Relaxed structures: amorphous Be2La2O5 on 4H-SiC

The learned potential PET-MAD made the insulator by melting and quenching. DFT then relaxed each cell, the stacks only partly.

A periodic stack with two interfaces, and hydrogen caps where the channel is cut (Be22C120H24La22O67Si120), relaxed in r2SCAN:
375
Lattice="9.2284 5.328 0 -9.2284 5.328 0 0 0 44.0789" pbc="T T T"
Si -4.654 2.691 0.024
Si 1.517 2.685 0.031
Si 6.142 5.263 0.007
Si -6.192 5.383 0.031
Si 4.548 2.68 0.102
Si 3.091 5.379 0.061
Si 1.552 7.998 0.085
C -1.565 4.44 0.529
C 6.133 7.092 0.548
C -0.027 1.776 0.568
C -7.697 4.45 0.64
C -4.645 4.465 0.61
C 1.542 4.458 0.622
C -3.103 7.122 0.611
C -0.004 7.099 0.618
C -1.537 9.752 0.631
C 3.033 1.794 0.708
C 4.593 4.449 0.67
C 3.076 7.127 0.712
Si -0.008 1.775 2.486
Si -7.69 4.443 2.521
Si -4.62 4.444 2.508
Si -1.544 4.436 2.467
Si 1.54 4.442 2.514
Si 4.61 4.442 2.537
Si -3.078 7.105 2.509
Si -0.002 7.101 2.511
Si 6.152 7.101 2.481
Si -1.536 9.763 2.511
Si 3.067 1.777 2.553
Si 3.078 7.107 2.554
C -1.538 0.888 3.142
C 1.538 0.888 3.142
C -6.152 3.552 3.142
C -3.076 3.552 3.142
C 0 3.552 3.142
C 3.076 3.552 3.142
C 6.152 3.552 3.142
C -4.614 6.216 3.142
C -1.538 6.216 3.142
C 1.538 6.216 3.142
C 4.614 6.216 3.142
C 0 8.88 3.142
Si -1.538 0.888 5.036
Si 1.538 0.888 5.036
Si -6.152 3.552 5.036
Si -3.076 3.552 5.036
Si 0 3.552 5.036
Si 3.076 3.552 5.036
Si 6.152 3.552 5.036
Si -4.614 6.216 5.036
Si -1.538 6.216 5.036
Si 1.538 6.216 5.036
Si 4.614 6.216 5.036
Si 0 8.88 5.036
C -3.076 1.776 5.666
C 0 1.776 5.666
C 3.076 1.776 5.666
C -7.69 4.44 5.666
C -4.614 4.44 5.666
C -1.538 4.44 5.666
C 1.538 4.44 5.666
C 4.614 4.44 5.666
C 7.69 4.44 5.666
C -3.076 7.104 5.666
C 0 7.104 5.666
C 3.076 7.104 5.666
Si -3.076 1.776 7.554
Si 0 1.776 7.554
Si 3.076 1.776 7.554
Si -7.69 4.44 7.554
Si -4.614 4.44 7.554
Si -1.538 4.44 7.554
Si 1.538 4.44 7.554
Si 4.614 4.44 7.554
Si 7.69 4.44 7.554
Si -3.076 7.104 7.554
Si 0 7.104 7.554
Si 3.076 7.104 7.554
C 0 0 8.178
C -4.614 2.664 8.178
C -1.538 2.664 8.178
C 1.538 2.664 8.178
C 4.614 2.664 8.178
C -6.152 5.328 8.178
C -3.076 5.328 8.178
C 0 5.328 8.178
C 3.076 5.328 8.178
C 6.152 5.328 8.178
C -1.538 7.992 8.178
C 1.538 7.992 8.178
Si 0 0 10.071
Si -4.614 2.664 10.071
Si -1.538 2.664 10.071
Si 1.538 2.664 10.071
Si 4.614 2.664 10.071
Si -6.152 5.328 10.071
Si -3.076 5.328 10.071
Si 0 5.328 10.071
Si 3.076 5.328 10.071
Si 6.152 5.328 10.071
Si -1.538 7.992 10.071
Si 1.538 7.992 10.071
C -3.076 1.776 10.702
C 0 1.776 10.702
C 3.076 1.776 10.702
C -7.69 4.44 10.702
C -4.614 4.44 10.702
C -1.538 4.44 10.702
C 1.538 4.44 10.702
C 4.614 4.44 10.702
C 7.69 4.44 10.702
C -3.076 7.104 10.702
C 0 7.104 10.702
C 3.076 7.104 10.702
H -3.076 1.776 11.772
H 0 1.776 11.772
H 3.076 1.776 11.772
H -7.69 4.44 11.772
H -4.614 4.44 11.772
H -1.538 4.44 11.772
H 1.538 4.44 11.772
H 4.614 4.44 11.772
H 7.69 4.44 11.772
H -3.076 7.104 11.772
H 0 7.104 11.772
H 3.076 7.104 11.772
H -3.076 1.776 15.632
H 0 1.776 15.632
H 3.076 1.776 15.632
H -7.69 4.44 15.632
H -4.614 4.44 15.632
H -1.538 4.44 15.632
H 1.538 4.44 15.632
H 4.614 4.44 15.632
H 7.69 4.44 15.632
H -3.076 7.104 15.632
H 0 7.104 15.632
H 3.076 7.104 15.632
C -3.076 1.776 16.702
C 0 1.776 16.702
C 3.076 1.776 16.702
C -7.69 4.44 16.702
C -4.614 4.44 16.702
C -1.538 4.44 16.702
C 1.538 4.44 16.702
C 4.614 4.44 16.702
C 7.69 4.44 16.702
C -3.076 7.104 16.702
C 0 7.104 16.702
C 3.076 7.104 16.702
Si 0 0 17.333
Si -4.614 2.664 17.333
Si -1.538 2.664 17.333
Si 1.538 2.664 17.333
Si 4.614 2.664 17.333
Si -6.152 5.328 17.333
Si -3.076 5.328 17.333
Si 0 5.328 17.333
Si 3.076 5.328 17.333
Si 6.152 5.328 17.333
Si -1.538 7.992 17.333
Si 1.538 7.992 17.333
C 0 0 19.227
C -4.614 2.664 19.227
C -1.538 2.664 19.227
C 1.538 2.664 19.227
C 4.614 2.664 19.227
C -6.152 5.328 19.227
C -3.076 5.328 19.227
C 0 5.328 19.227
C 3.076 5.328 19.227
C 6.152 5.328 19.227
C -1.538 7.992 19.227
C 1.538 7.992 19.227
Si -3.076 1.776 19.85
Si 0 1.776 19.85
Si 3.076 1.776 19.85
Si -7.69 4.44 19.85
Si -4.614 4.44 19.85
Si -1.538 4.44 19.85
Si 1.538 4.44 19.85
Si 4.614 4.44 19.85
Si 7.69 4.44 19.85
Si -3.076 7.104 19.85
Si 0 7.104 19.85
Si 3.076 7.104 19.85
C -3.076 1.776 21.738
C 0 1.776 21.738
C 3.076 1.776 21.738
C -7.69 4.44 21.738
C -4.614 4.44 21.738
C -1.538 4.44 21.738
C 1.538 4.44 21.738
C 4.614 4.44 21.738
C 7.69 4.44 21.738
C -3.076 7.104 21.738
C 0 7.104 21.738
C 3.076 7.104 21.738
Si -1.538 0.888 22.368
Si 1.538 0.888 22.368
Si -6.152 3.552 22.368
Si -3.076 3.552 22.368
Si 0 3.552 22.368
Si 3.076 3.552 22.368
Si 6.152 3.552 22.368
Si -4.614 6.216 22.368
Si -1.538 6.216 22.368
Si 1.538 6.216 22.368
Si 4.614 6.216 22.368
Si 0 8.88 22.368
C -1.538 0.888 24.262
C 1.538 0.888 24.262
C -6.152 3.552 24.262
C -3.076 3.552 24.262
C 0 3.552 24.262
C 3.076 3.552 24.262
C 6.152 3.552 24.262
C -4.614 6.216 24.262
C -1.538 6.216 24.262
C 1.538 6.216 24.262
C 4.614 6.216 24.262
C 0 8.88 24.262
Si -3.069 1.78 24.867
Si -0.001 1.771 24.926
Si -7.692 4.448 24.879
Si -4.607 4.443 24.889
Si -1.528 4.438 24.928
Si 1.538 4.437 24.907
Si 4.615 4.428 24.87
Si 7.69 4.441 24.879
Si -6.144 7.099 24.901
Si -3.069 7.098 24.891
Si 0.001 7.091 24.894
Si 3.067 7.101 24.853
C -3.067 1.777 26.728
C 4.628 4.41 26.733
C 3.05 7.096 26.718
C -4.592 4.436 26.785
C -1.503 4.43 26.849
C 1.557 4.424 26.813
C 7.69 4.44 26.761
C -7.69 4.457 26.759
C -6.114 7.082 26.797
C -3.04 7.081 26.774
C 0.013 7.084 26.797
C 0.006 1.764 26.863
Si 3.112 5.308 27.336
Si 6.143 5.325 27.313
Si 1.535 8.013 27.309
Si 4.601 7.965 27.28
Si 1.593 2.641 27.427
Si -6.133 5.306 27.4
Si -3.043 5.319 27.446
Si -4.554 7.971 27.427
Si -1.528 7.992 27.361
Si -1.562 2.647 27.473
Si 0.046 5.315 27.529
Si -0.014 10.63 27.453
O 5.992 5.447 28.941
O 4.482 7.764 28.899
O 3.316 5.433 28.968
O -4.4 7.909 29.034
O -1.378 8.087 29.011
O 1.452 8.217 29.009
O -1.665 2.609 29.128
O 1.703 2.618 29.058
O -6.157 5.164 29.058
O -3.03 5.314 29.089
O -0.086 10.385 29.102
O 0.194 5.334 29.188
Be 4.685 6.206 29.451
Be -0.057 8.816 29.575
Be -6.893 4.033 29.749
La 0.077 3.052 30.598
La -3.733 3.584 30.639
La 2.077 6.354 30.63
La -5.785 7.276 30.726
La -2.313 6.802 30.805
La 7.139 5.105 30.902
O 4.773 6.465 30.987
O -0.181 8.662 31.167
O 2.451 9.03 31.244
O 3.251 4.111 31.805
O -1.676 4.184 31.809
O -4.348 5.637 31.795
O -3.425 8.603 31.754
O 1.545 1.402 32.029
Be 1.051 9.113 31.979
O -1.059 1.407 32.184
Be 4.725 4.244 32.321
O 0.784 5.001 32.334
Be 4.476 6.647 32.545
Be -0.732 5.104 32.554
Be 0.335 1.254 32.903
Be 2.389 4.782 32.922
O -4.222 2.796 32.993
O 2.846 6.474 32.964
O 5.232 5.378 33.278
O -1.391 6.263 33.276
La -5.709 4.586 33.441
O 1.12 9.213 33.525
La -2.041 2.759 33.969
La 0.794 6.873 34.212
O 0.175 1.492 34.446
O 2.586 4.252 34.376
O -5.323 7.052 34.51
Be 2.909 2.864 34.771
La -2.971 6.807 34.906
Be 0.688 2.698 35.322
O -0.235 3.906 35.434
O -3.719 4.499 35.393
La 4.169 5.842 35.358
O -0.96 8.125 35.459
O -3.095 1.835 35.815
La 0.374 10.143 35.764
O -6.428 4.961 35.851
Be -5.987 6.47 35.893
O 2.174 7.123 35.984
O 2.082 2.314 36.072
Be -3.4 3.315 36.434
Be -4.986 4.737 36.562
O 4.884 4.34 37.019
Be -1.121 7.837 36.975
O -4.742 6.353 37.063
O -2.055 6.607 37.207
Be -2.288 1.561 37.27
O 8.174 5.893 37.363
O -4.754 3.506 37.527
O -2.241 3.257 37.571
La -0.269 4.652 37.703
O -0.266 8.745 37.878
Be -3.4 6.404 37.985
La 3.315 3.019 38.21
O 2.071 4.992 38.18
La 2.236 7.606 38.234
Be 5.174 5.158 38.308
O 5.708 6.598 38.373
Be -0.977 10.076 38.425
Be -3.538 2.958 38.499
O -3.514 6.418 39.496
O 4.686 4.506 39.639
O 0.081 3.377 39.697
O -7.447 4.494 39.684
O 0.084 6.285 39.686
O 7.835 4.83 39.897
O -3.456 3.44 39.969
O 2.911 2.003 40.342
O 3.037 7.127 40.369
La -5.3 4.822 40.539
La 0.429 1.281 40.697
La 1.849 4.847 40.726
La 0.202 8.433 40.822
La -1.658 4.756 40.914
La 5.666 6.6 40.896
La -3.325 8.325 40.97
Be 2.994 1.96 41.951
Be 3.037 7.237 41.969
O -1.59 2.579 42.273
O 1.634 2.679 42.449
O 0.105 5.28 42.405
O -3.277 5.428 42.387
O -1.514 7.898 42.42
O 4.376 8.027 42.45
O 0.045 10.502 42.43
O 4.304 2.673 42.543
O 6.102 5.02 42.472
O -6.253 5.688 42.478
O 3.169 5.654 42.51
O 1.724 7.943 42.526
Si -1.562 2.641 43.938
Si 0.012 5.327 44.042
Si -3.136 5.358 44.023
Si -1.54 7.979 44.071
Si -0.008 10.626 44.053

A periodic stack with two interfaces, and hydrogen caps where the channel is cut (Be22C120H24La22O67Si120), relaxed in r2SCAN:
375
Lattice="9.2284 5.328 0 -9.2284 5.328 0 0 0 44.4604" pbc="T T T"
Si 1.544 2.649 0.025
Si 6.207 5.348 0.017
Si 1.504 8.012 0.05
Si -1.529 2.615 0.095
Si -9.214 5.329 0.104
C -4.603 4.446 0.6
C -1.529 4.435 0.569
C 1.546 4.431 0.625
C -7.665 4.455 0.648
C 4.644 4.455 0.596
C -6.137 7.088 0.607
C -3.075 7.112 0.575
C -0.009 7.099 0.649
C 3.057 7.086 0.561
C 6.126 7.113 0.643
C 0.024 1.766 0.676
C -1.524 9.767 0.68
Si 0.009 1.773 2.546
Si -7.682 4.445 2.528
Si -4.612 4.443 2.493
Si -1.539 4.441 2.492
Si 1.54 4.441 2.508
Si 4.62 4.444 2.5
Si -6.147 7.095 2.502
Si -3.077 7.106 2.492
Si -0.003 7.101 2.519
Si 3.071 7.096 2.491
Si 6.14 7.107 2.521
Si -1.538 9.765 2.538
C -1.538 0.888 3.142
C 1.538 0.888 3.142
C -6.152 3.552 3.142
C -3.076 3.552 3.142
C 0 3.552 3.142
C 3.076 3.552 3.142
C 6.152 3.552 3.142
C -4.614 6.216 3.142
C -1.538 6.216 3.142
C 1.538 6.216 3.142
C 4.614 6.216 3.142
C 0 8.88 3.142
Si -1.538 0.888 5.036
Si 1.538 0.888 5.036
Si -6.152 3.552 5.036
Si -3.076 3.552 5.036
Si 0 3.552 5.036
Si 3.076 3.552 5.036
Si 6.152 3.552 5.036
Si -4.614 6.216 5.036
Si -1.538 6.216 5.036
Si 1.538 6.216 5.036
Si 4.614 6.216 5.036
Si 0 8.88 5.036
C -3.076 1.776 5.666
C 0 1.776 5.666
C 3.076 1.776 5.666
C -7.69 4.44 5.666
C -4.614 4.44 5.666
C -1.538 4.44 5.666
C 1.538 4.44 5.666
C 4.614 4.44 5.666
C 7.69 4.44 5.666
C -3.076 7.104 5.666
C 0 7.104 5.666
C 3.076 7.104 5.666
Si -3.076 1.776 7.554
Si 0 1.776 7.554
Si 3.076 1.776 7.554
Si -7.69 4.44 7.554
Si -4.614 4.44 7.554
Si -1.538 4.44 7.554
Si 1.538 4.44 7.554
Si 4.614 4.44 7.554
Si 7.69 4.44 7.554
Si -3.076 7.104 7.554
Si 0 7.104 7.554
Si 3.076 7.104 7.554
C 0 0 8.178
C -4.614 2.664 8.178
C -1.538 2.664 8.178
C 1.538 2.664 8.178
C 4.614 2.664 8.178
C -6.152 5.328 8.178
C -3.076 5.328 8.178
C 0 5.328 8.178
C 3.076 5.328 8.178
C 6.152 5.328 8.178
C -1.538 7.992 8.178
C 1.538 7.992 8.178
Si 0 0 10.071
Si -4.614 2.664 10.071
Si -1.538 2.664 10.071
Si 1.538 2.664 10.071
Si 4.614 2.664 10.071
Si -6.152 5.328 10.071
Si -3.076 5.328 10.071
Si 0 5.328 10.071
Si 3.076 5.328 10.071
Si 6.152 5.328 10.071
Si -1.538 7.992 10.071
Si 1.538 7.992 10.071
C -3.076 1.776 10.702
C 0 1.776 10.702
C 3.076 1.776 10.702
C -7.69 4.44 10.702
C -4.614 4.44 10.702
C -1.538 4.44 10.702
C 1.538 4.44 10.702
C 4.614 4.44 10.702
C 7.69 4.44 10.702
C -3.076 7.104 10.702
C 0 7.104 10.702
C 3.076 7.104 10.702
H -3.076 1.776 11.772
H 0 1.776 11.772
H 3.076 1.776 11.772
H -7.69 4.44 11.772
H -4.614 4.44 11.772
H -1.538 4.44 11.772
H 1.538 4.44 11.772
H 4.614 4.44 11.772
H 7.69 4.44 11.772
H -3.076 7.104 11.772
H 0 7.104 11.772
H 3.076 7.104 11.772
H -3.076 1.776 15.632
H 0 1.776 15.632
H 3.076 1.776 15.632
H -7.69 4.44 15.632
H -4.614 4.44 15.632
H -1.538 4.44 15.632
H 1.538 4.44 15.632
H 4.614 4.44 15.632
H 7.69 4.44 15.632
H -3.076 7.104 15.632
H 0 7.104 15.632
H 3.076 7.104 15.632
C -3.076 1.776 16.702
C 0 1.776 16.702
C 3.076 1.776 16.702
C -7.69 4.44 16.702
C -4.614 4.44 16.702
C -1.538 4.44 16.702
C 1.538 4.44 16.702
C 4.614 4.44 16.702
C 7.69 4.44 16.702
C -3.076 7.104 16.702
C 0 7.104 16.702
C 3.076 7.104 16.702
Si 0 0 17.333
Si -4.614 2.664 17.333
Si -1.538 2.664 17.333
Si 1.538 2.664 17.333
Si 4.614 2.664 17.333
Si -6.152 5.328 17.333
Si -3.076 5.328 17.333
Si 0 5.328 17.333
Si 3.076 5.328 17.333
Si 6.152 5.328 17.333
Si -1.538 7.992 17.333
Si 1.538 7.992 17.333
C 0 0 19.227
C -4.614 2.664 19.227
C -1.538 2.664 19.227
C 1.538 2.664 19.227
C 4.614 2.664 19.227
C -6.152 5.328 19.227
C -3.076 5.328 19.227
C 0 5.328 19.227
C 3.076 5.328 19.227
C 6.152 5.328 19.227
C -1.538 7.992 19.227
C 1.538 7.992 19.227
Si -3.076 1.776 19.85
Si 0 1.776 19.85
Si 3.076 1.776 19.85
Si -7.69 4.44 19.85
Si -4.614 4.44 19.85
Si -1.538 4.44 19.85
Si 1.538 4.44 19.85
Si 4.614 4.44 19.85
Si 7.69 4.44 19.85
Si -3.076 7.104 19.85
Si 0 7.104 19.85
Si 3.076 7.104 19.85
C -3.076 1.776 21.738
C 0 1.776 21.738
C 3.076 1.776 21.738
C -7.69 4.44 21.738
C -4.614 4.44 21.738
C -1.538 4.44 21.738
C 1.538 4.44 21.738
C 4.614 4.44 21.738
C 7.69 4.44 21.738
C -3.076 7.104 21.738
C 0 7.104 21.738
C 3.076 7.104 21.738
Si -1.538 0.888 22.369
Si 1.538 0.888 22.369
Si -6.152 3.552 22.369
Si -3.076 3.552 22.369
Si 0 3.552 22.369
Si 3.076 3.552 22.369
Si 6.152 3.552 22.369
Si -4.614 6.216 22.369
Si -1.538 6.216 22.369
Si 1.538 6.216 22.369
Si 4.614 6.216 22.369
Si 0 8.88 22.369
C -1.538 0.888 24.262
C 1.538 0.888 24.262
C -6.152 3.552 24.262
C -3.076 3.552 24.262
C 0 3.552 24.262
C 3.076 3.552 24.262
C 6.152 3.552 24.262
C -4.614 6.216 24.262
C -1.538 6.216 24.262
C 1.538 6.216 24.262
C 4.614 6.216 24.262
C 0 8.88 24.262
Si 0.005 1.774 24.901
Si 3.07 1.783 24.892
Si -4.612 4.439 24.862
Si -1.543 4.44 24.859
Si 1.533 4.44 24.894
Si 4.621 4.44 24.871
Si 7.685 4.436 24.926
Si -3.075 7.103 24.916
Si 0.001 7.103 24.903
Si 3.077 7.11 24.854
Si 6.147 7.092 24.901
Si 1.534 9.763 24.915
C -4.615 4.441 26.722
C -1.563 4.426 26.714
C 4.618 4.441 26.737
C 3.087 7.119 26.712
C 0.003 1.775 26.8
C 3.057 1.799 26.778
C 1.525 4.457 26.806
C -3.08 7.098 26.845
C 0.004 7.09 26.797
C 6.134 7.074 26.827
C -1.552 9.754 26.846
C 1.533 9.754 26.847
Si -1.552 2.657 27.349
Si 3.092 5.356 27.287
Si -4.628 2.686 27.353
Si 4.595 2.685 27.395
Si -3.085 5.297 27.367
Si -0.06 5.309 27.383
Si -6.134 5.354 27.365
Si 1.561 7.941 27.415
Si 1.531 2.686 27.462
Si 6.128 5.286 27.482
Si 9.21 5.33 27.455
Si -1.515 7.963 27.51
O 3.273 5.518 28.931
O -4.805 2.833 29.022
O -1.582 2.785 28.978
O 4.525 2.926 29.023
O -3.095 5.043 29.041
O -0.312 5.152 29.012
O -5.868 5.413 28.965
O -0.067 0.045 29.095
O 1.522 2.77 29.111
O 1.758 7.714 29.064
O -1.385 7.88 29.116
O 5.922 5.136 29.16
Be -4.711 4.499 29.524
Be -1.623 4.265 29.565
Be 4.424 4.465 29.601
Be 3.237 7.16 29.581
Be 6.732 4.945 30.543
La -0.175 1.863 30.664
La 1.405 5.182 30.669
La 0.305 8.91 30.696
La 3.294 1.917 30.812
O 3.902 4.36 31.103
O -4.792 4.637 31.065
O 3.305 6.86 31.129
O -1.513 4.107 31.151
La -2.419 6.655 31.175
O 7.132 6.205 31.355
O -2.123 9.025 31.368
O -7.367 5.337 31.59
La -3.711 2.633 31.714
O 0.11 6.812 31.688
Be -6.05 4.533 31.942
Be 3.994 5.655 31.911
O 1.411 3.152 32.062
O -4.322 7.067 32.368
O 4.835 6.056 33.121
Be -0.338 7.41 33.105
O -0.042 8.932 33.32
O -5.892 3.953 33.354
Be 2.048 3.487 33.492
La -0.863 3.995 33.598
O -1.487 6.508 33.597
La 6.883 4.651 33.687
O -3.361 3.623 33.751
Be -4.564 4.573 33.93
Be -4.746 7.307 33.884
La -7.817 5.466 34.03
O -0.49 1.479 34.094
O 1.386 4.685 34.19
O 2.98 2.564 34.267
O 5.374 3.159 34.681
O -4.681 5.864 34.745
La 4.311 7.078 35.266
Be 3.966 3.381 35.485
O -1.298 4.28 35.7
Be 1.863 4.766 35.67
La -2.537 6.424 35.751
O 3.424 4.906 35.907
O 6.305 6.123 35.871
O -8.076 5.455 36.308
O -1.449 8.512 36.347
La -0.76 1.686 36.578
O 4.167 2.64 36.941
O 0.992 4.556 36.931
Be -0.589 4.619 37.024
O 3.079 8.327 37.032
La -5.758 5.701 37.129
O -3.72 4.732 37.419
La 6.096 4.3 37.492
La 0.464 8.772 37.534
O -1.287 5.861 37.836
O -1.339 3.426 38.148
O 8.241 5.262 38.282
Be -2.456 4.699 38.365
La 2.728 3.861 38.503
O 0.944 2.344 38.856
La -4.79 2.84 39.025
Be -0.058 3.47 38.971
Be -0.309 6.067 38.997
O 6.027 6.281 39.21
O -5.934 5.891 39.443
Be 7.549 6.066 39.439
O 0.27 7.404 39.41
O 5.604 3.292 39.599
O 3.333 5.886 39.641
O 0.21 4.786 39.798
O -2.984 4.734 39.898
O 2.975 8.601 40.691
O -1.028 1.082 40.771
La 1.477 1.139 40.843
O 3.02 3.119 40.756
La -4.191 6.646 40.794
La 5.042 4.968 41.035
La 1.646 6.549 41.121
La -1.483 4.148 41.54
Be -5.824 3.71 42.098
Be -1.399 0.865 42.282
Be 2.947 3.387 42.287
Be -0.091 8.969 42.621
O -6.119 5.175 42.724
O 1.638 2.636 42.846
O 4.456 2.782 42.799
O 3.068 5.052 42.758
O -3.056 5.393 42.753
O 0.08 5.393 42.793
O 6.46 5.461 42.849
O 4.431 8.068 42.787
O -1.358 8.168 42.825
O -1.432 2.34 42.946
O 1.292 8.238 42.868
O -0.074 10.555 42.868
Si -4.63 2.676 44.411
Si 4.615 2.678 44.437
Si -6.129 5.317 44.394
Si -3.079 5.341 44.392
Si 0.029 5.342 44.427
Si 3.081 5.287 44.417
Si -1.534 8.001 44.448
